Relaxed point defects in MgIn2S4 (Fd-3m)

Each is one defect in a periodic cell, named by the atoms that it adds and removes. Nearby atoms may have rearranged, and its site needn't be the most stable one. Unless it was free, the lattice is the bulk crystal's, which may come from another functional.

P in place of one S atom (In16Mg8PS31, charge +1), relaxed in r2SCAN+rVV10:
56
Lattice="0 0 10.7642 0 -10.7642 0 10.7642 0 0" pbc="T T T"
In 0.005 -5.522 0.105
S 0.16 -2.879 0.065
In 2.694 -2.53 0.092
S 8.018 -0.002 0.072
S 2.683 -5.995 0.358
Mg 1.257 -9.426 1.285
Mg 6.752 -4.021 1.363
P 2.742 -7.476 1.993
In 5.285 -7.905 2.476
S 5.384 -10.599 2.57
S 7.924 -8.097 2.588
In 7.999 -10.69 2.705
S 0.027 -5.241 2.684
S 2.58 -2.741 2.66
In 10.665 -2.655 2.661
S 10.658 -0.051 2.74
S 5.315 -5.301 2.848
S 8.097 -2.55 2.782
In 2.632 -5.217 3.133
Mg 9.388 -6.741 4.017
Mg 4.096 -1.319 4.023
S 5.234 -7.99 5.185
In 0.018 -10.758 5.34
S 10.694 -2.595 5.3
S 8.151 -0.031 5.307
S 2.641 -10.657 5.417
S 0.184 -8.126 5.37
In 5.516 -5.388 5.402
In 8.078 -2.652 5.409
S 8.087 -5.289 5.501
S 5.462 -2.751 5.478
In 2.751 -8.042 5.648
S 2.815 -5.441 5.589
Mg 6.66 -9.413 6.677
Mg 1.253 -3.992 6.807
S 0.078 -10.722 7.956
In 10.705 -8.103 8.007
S 8.137 -7.995 8.042
S 5.515 -5.318 8.004
S 8.013 -2.758 8.024
S 2.578 -8.229 8.114
In 8.135 -5.362 8.128
In 5.386 -2.711 8.07
In 2.677 -0.082 8.061
S 5.285 -0.107 8.121
S 10.749 -5.501 8.233
S 2.761 -2.694 8.236
Mg 4.134 -6.812 9.321
Mg 9.473 -1.386 9.428
S 10.591 -8.092 10.622
S 5.569 -8.208 10.658
In 8.075 -8.13 10.697
S 8.158 -5.468 10.725
S 5.255 -2.675 10.7
S 2.771 -0.027 10.696
In 5.422 -0.041 10.741

P in place of one S atom (In16Mg8PS31, charge +3), loosely relaxed in r2SCAN+rVV10:
56
Lattice="0 0 10.7642 0 -10.7642 0 10.7642 0 0" pbc="T T T"
S 8.17 -10.667 0.05
S 5.542 -8.151 0.047
S 0.083 -2.556 0.043
S 2.608 -5.283 0.096
Mg 0.436 -10.314 0.46
Mg 6.695 -4.066 1.325
S 8.199 -8.13 2.522
S 0.079 -5.146 2.547
S 5.477 -10.57 2.586
In 5.732 -8.021 2.595
In 2.664 -5.023 2.619
S 2.593 -2.566 2.575
In 8.116 -10.763 2.691
S 8.069 -2.595 2.734
In 10.685 -2.578 2.674
S 5.178 -5.544 2.766
S 10.706 -0.009 2.803
Mg 9.408 -6.586 3.935
Mg 4.136 -1.332 3.973
P 1.763 -7.408 4.329
S 5.635 -8.026 5.238
S 2.567 -5.55 5.186
In 8.023 -2.698 5.326
S 10.646 -2.626 5.287
S 8.192 -0.071 5.305
S 0.041 -8.005 5.424
In 5.431 -5.412 5.385
S 7.998 -5.293 5.401
S 5.382 -2.831 5.419
In 0.004 -0.066 5.436
S 2.614 -0.204 5.552
In 3.36 -8.655 5.714
Mg 1.269 -3.996 6.715
Mg 6.864 -9.499 6.827
S 7.937 -2.812 7.913
S 5.424 -5.363 7.952
In 8.058 -5.399 8.03
S 0.075 -10.638 8.061
S 2.708 -8.225 8.059
S 8.268 -7.982 8.083
In 5.36 -2.731 8.053
S 5.32 -0.102 8.134
In 0.13 -7.986 8.165
S 10.695 -5.408 8.161
S 2.764 -2.711 8.157
In 2.669 -0.137 8.208
Mg 9.316 -1.428 9.267
Mg 4.057 -6.725 9.472
In 5.466 -10.758 10.726
S 0.032 -7.955 10.707
In 8.201 -8.041 10.665
S 8.155 -5.423 10.656
In 10.743 -5.241 10.734
In 2.737 -2.648 10.741
S 5.345 -2.592 10.68
S 2.783 -0.061 10.727

P in place of one S atom (In16Mg8PS31, charge +2, atomic moments summing to 0.5 μB), relaxed in r2SCAN+rVV10:
56
Lattice="0 0 10.7642 0 -10.7642 0 10.7642 0 0" pbc="T T T"
In 10.637 -5.443 0.045
In 5.378 -0.039 0.02
S 7.978 -10.736 0.078
S 5.47 -8.168 0.08
S 2.623 -5.748 0.112
S 0.133 -2.852 0.069
In 2.71 -2.655 0.085
Mg 1.244 -9.457 1.177
Mg 6.746 -4.027 1.375
P 2.669 -7.233 1.641
S 5.395 -10.555 2.618
S 8.101 -8.13 2.588
S 0.051 -5.264 2.637
In 8.056 -10.736 2.694
In 5.601 -7.932 2.658
S 2.614 -2.755 2.667
In 10.706 -2.652 2.67
S 10.713 -0.046 2.74
S 5.324 -5.391 2.849
S 8.12 -2.572 2.776
In 2.645 -5.201 3.144
Mg 4.098 -1.306 4.048
Mg 9.45 -6.706 4.058
S 5.236 -7.993 5.232
S 10.706 -2.609 5.29
S 8.162 -0.044 5.29
S 0.19 -8.142 5.397
In 5.485 -5.362 5.432
In 8.086 -2.658 5.401
In 0.019 -0.006 5.355
S 2.638 -10.68 5.454
S 8.058 -5.29 5.475
S 5.464 -2.749 5.479
S 2.793 -5.5 5.57
In 2.743 -8.095 5.718
Mg 6.674 -9.466 6.686
Mg 1.255 -4.004 6.804
S 0.06 -10.728 7.977
In 10.684 -8.12 8.03
S 5.508 -5.308 8.005
S 8.012 -2.758 8.015
S 8.093 -8.008 8.061
In 8.107 -5.366 8.084
In 5.409 -2.686 8.091
In 2.653 -0.12 8.097
S 2.572 -8.256 8.17
S 10.697 -5.506 8.197
S 2.773 -2.727 8.239
S 5.27 -0.089 8.161
Mg 4.161 -6.826 9.293
Mg 9.438 -1.375 9.436
S 10.571 -8.04 10.629
In 8.037 -8.128 10.676
S 8.078 -5.483 10.698
S 5.279 -2.664 10.722
S 2.761 -0.114 10.717

P in place of one S atom (In32Mg16PS63, charge -1), relaxed in r2SCAN+rVV10:
112
Lattice="10.7642 -10.7642 0 10.7642 0 10.7642 0 -10.7642 10.7642" pbc="T T T"
S 7.986 -8.155 2.608
S 2.607 -2.777 2.609
S 10.679 -10.851 2.759
S 5.302 -5.463 2.758
Mg 9.408 -6.735 4.029
Mg 4.029 -1.357 4.03
S 10.689 -13.385 5.31
S 8.144 -10.839 5.309
S 5.301 -8.006 5.301
S 2.759 -5.464 5.302
In 10.771 -10.758 5.378
In 5.378 -5.387 5.378
S 7.991 -5.314 5.45
In 8.069 -2.697 5.377
S 13.379 -10.736 5.465
S 10.791 -8.149 5.469
S 5.451 -2.773 5.45
Mg 12.108 -14.802 6.725
Mg 6.727 -9.421 6.725
S 8 -13.527 8
S 10.827 -10.7 8.002
S 2.608 -8.155 7.988
S 13.379 -8.147 7.951
S 5.45 -5.316 7.993
S 7.996 -2.767 7.998
S 10.689 -16.219 8.142
S 13.526 -13.384 8.143
S 5.31 -10.839 8.143
In 13.449 -10.762 8.057
S 16.073 -10.846 8.142
In 10.765 -8.08 8.061
S 8.144 -8.004 8.144
S 10.684 -5.455 8.143
In 8.068 -5.39 8.068
In 5.375 -2.698 8.068
Mg 9.415 -12.113 9.416
Mg 4.029 -6.737 9.41
Mg 14.789 -6.739 9.387
Mg 9.416 -1.35 9.416
S 10.676 -18.769 10.677
S 8.143 -16.22 10.689
S 5.309 -13.385 10.689
S 16.071 -13.387 10.682
S 2.759 -10.85 10.678
S 13.523 -10.845 10.683
S 10.684 -8.007 10.686
S 8.143 -5.457 10.684
In 10.77 -16.151 10.77
S 13.377 -16.061 10.788
S 10.828 -13.528 10.828
In 13.447 -13.469 10.764
In 5.377 -10.757 10.771
In 16.139 -10.773 10.757
S 8.001 -10.701 10.829
S 18.758 -10.696 10.833
S 16.208 -8.152 10.825
S 5.466 -8.15 10.794
In 8.059 -8.08 10.766
In 10.757 -5.39 10.757
S 13.376 -5.319 10.825
S 10.834 -2.771 10.835
Mg 12.095 -20.196 12.094
Mg 6.727 -14.802 12.107
Mg 17.499 -14.793 12.104
Mg 12.099 -9.431 12.097
S 10.79 -16.063 13.377
S 13.378 -13.579 13.38
In 10.766 -13.47 13.449
In 8.061 -10.765 13.449
S 5.466 -10.739 13.378
S 16.208 -10.704 13.377
S 7.949 -8.15 13.382
In 16.136 -8.084 13.444
In 13.445 -5.392 13.445
S 10.824 -5.321 13.377
P 13.529 -18.764 13.529
In 16.063 -18.835 13.465
In 13.462 -16.23 13.456
S 16.126 -16.169 13.539
In 21.519 -13.463 13.458
S 8.145 -13.386 13.527
S 18.91 -13.384 13.526
S 10.686 -10.844 13.522
In 18.831 -10.774 13.457
S 13.519 -8.011 13.519
Mg 14.789 -12.144 14.79
Mg 9.385 -6.74 14.79
In 13.457 -18.83 16.064
S 16.122 -18.755 16.126
S 13.539 -16.168 16.123
In 16.139 -16.154 16.139
In 18.836 -13.456 16.147
S 10.683 -13.387 16.072
S 8.143 -10.846 16.073
In 10.757 -10.772 16.138
In 13.445 -8.084 16.136
S 18.772 -16.067 16.225
S 16.225 -13.521 16.226
S 13.377 -10.704 16.208
S 10.826 -8.152 16.208
Mg 17.5 -20.188 17.499
Mg 12.105 -14.793 17.5
In 21.519 -18.835 18.831
S 16.223 -16.067 18.772
In 18.835 -16.146 18.836
In 16.146 -13.456 18.836
In 13.457 -10.773 18.831
S 10.833 -10.695 18.758
S 18.91 -18.768 18.91
S 13.526 -13.383 18.911
In 18.83 -18.836 21.52
In 13.457 -13.461 21.52

P in place of one S atom (In32Mg16PS63, atomic moments summing to 0.5 μB), relaxed in r2SCAN+rVV10:
112
Lattice="10.7642 -10.7642 0 10.7642 0 10.7642 0 -10.7642 10.7642" pbc="T T T"
S 7.983 -8.146 2.617
S 2.602 -2.772 2.614
S 10.661 -10.853 2.768
S 5.295 -5.458 2.764
Mg 9.398 -6.739 4.048
Mg 4.011 -1.347 4.031
S 10.688 -13.387 5.316
S 8.141 -10.838 5.32
S 5.299 -8.003 5.311
S 2.752 -5.459 5.307
In 8.08 -13.449 5.403
In 10.765 -10.762 5.39
In 5.369 -5.383 5.381
S 5.433 -2.764 5.45
In 8.047 -2.689 5.385
S 13.367 -10.706 5.458
S 10.776 -8.15 5.493
S 7.982 -5.306 5.453
Mg 12.096 -14.81 6.727
Mg 6.723 -9.419 6.733
S 8.009 -13.526 8.021
S 10.826 -10.702 8.021
S 2.599 -8.151 7.997
S 13.367 -8.137 7.97
S 5.438 -5.306 7.997
S 7.976 -2.761 8
In 8.087 -16.139 8.097
In 5.386 -13.456 8.084
In 16.124 -13.453 8.066
S 5.305 -10.84 8.145
In 13.438 -10.763 8.061
S 16.055 -10.835 8.141
In 10.747 -8.08 8.088
S 10.675 -5.45 8.149
In 8.058 -5.383 8.074
S 10.704 -16.228 8.169
S 13.511 -13.394 8.153
S 8.135 -8.001 8.155
Mg 9.424 -12.12 9.446
Mg 4.026 -6.736 9.411
Mg 14.779 -6.726 9.405
Mg 9.397 -1.349 9.418
S 10.66 -18.789 10.675
S 8.163 -16.226 10.715
S 5.305 -13.388 10.697
S 16.058 -13.377 10.686
S 2.761 -10.856 10.673
S 13.511 -10.839 10.686
S 10.686 -7.997 10.703
S 8.136 -5.449 10.689
In 10.788 -16.183 10.794
In 13.45 -13.46 10.759
In 5.379 -10.768 10.763
In 16.124 -10.758 10.76
S 7.998 -10.696 10.85
S 18.74 -10.697 10.837
S 5.466 -8.146 10.801
In 8.074 -8.073 10.767
S 16.195 -8.142 10.836
In 18.809 -8.079 10.759
In 10.748 -5.373 10.761
S 13.367 -5.314 10.836
S 10.825 -2.758 10.84
In 13.448 -2.701 10.762
S 13.405 -16.098 10.885
S 10.841 -13.559 10.859
Mg 12.054 -20.248 12.064
Mg 6.718 -14.811 12.107
Mg 17.507 -14.766 12.094
Mg 12.1 -9.424 12.113
In 16.108 -18.767 13.42
S 10.882 -16.109 13.417
S 13.376 -13.484 13.391
S 5.423 -10.682 13.379
S 16.203 -10.691 13.383
S 7.96 -8.131 13.384
S 10.823 -5.313 13.38
P 13.504 -18.813 13.547
In 13.529 -16.05 13.521
In 10.748 -13.456 13.467
In 21.512 -13.462 13.462
S 8.135 -13.389 13.526
S 18.902 -13.379 13.541
In 8.047 -10.751 13.464
S 10.669 -10.835 13.528
In 18.817 -10.768 13.464
In 16.135 -8.073 13.457
S 13.518 -8.006 13.529
In 13.441 -5.387 13.453
S 16.125 -16.145 13.552
Mg 14.815 -12.102 14.835
Mg 9.398 -6.729 14.797
In 13.408 -18.792 16.111
S 16.076 -18.742 16.076
S 13.556 -16.152 16.116
S 10.667 -13.381 16.076
S 8.123 -10.838 16.075
In 10.741 -10.764 16.146
In 13.444 -8.075 16.145
In 16.183 -16.157 16.179
S 18.789 -16.067 16.242
S 16.231 -13.528 16.239
S 13.363 -10.691 16.219
S 10.823 -8.149 16.212
Mg 17.465 -20.171 17.484
Mg 12.089 -14.78 17.509
In 21.505 -18.845 18.827
S 16.233 -16.07 18.796
In 13.446 -10.771 18.831
S 10.819 -10.699 18.76
S 18.892 -18.763 18.909
S 13.526 -13.384 18.914
